Relaxed structures: Im-3m V(100) on P-6m2 TaN(10-10)

1 cell of V(100) on 1 of TaN(10-10), with [010] along [0001]; the film is strained by −1.6% and −3.3% in the plane and +2.6% along its normal. The learned potential PET-MAD placed the film on the substrate, for up to three pairs of terminations. DFT then relaxed up to 6 Å on each side of the interface, with the rest of the substrate held and the rest of the film rigid, and the same atoms of each slab alone.

The interface (N5Ta5V8), relaxed in r2SCAN+rVV10:
18
Lattice="2.8808 0 0 0 2.9305 0 0 0 38.4" pbc="T T F"
Ta 0.001 0.002 7.637
N 1.439 1.467 8.472
Ta 0.002 1.465 10.155
N 1.438 2.929 11.006
Ta 0 0 12.689
N 1.44 1.465 13.535
Ta 0 1.466 15.228
N 1.44 0.001 16.068
Ta 0 0.001 17.785
N 1.44 1.466 18.424
V 1.441 1.468 20.32
V 0 0.004 21.726
V 1.441 1.472 23.277
V 0.003 0.013 24.81
V 1.446 1.483 26.329
V 0.004 0.017 27.887
V 1.444 1.478 29.41
V 0 0.01 30.803

The strained slab of Im-3m V(100) alone (V8), relaxed in r2SCAN+rVV10:
8
Lattice="2.8808 0 0 0 2.9305 0 0 0 24" pbc="T T F"
V 1.433 1.478 6.796
V 0.001 0.017 8.175
V 1.445 1.484 9.676
V 0.007 0.021 11.246
V 1.449 1.489 12.742
V 0.007 0.022 14.3
V 1.448 1.484 15.823
V 0.003 0.016 17.216
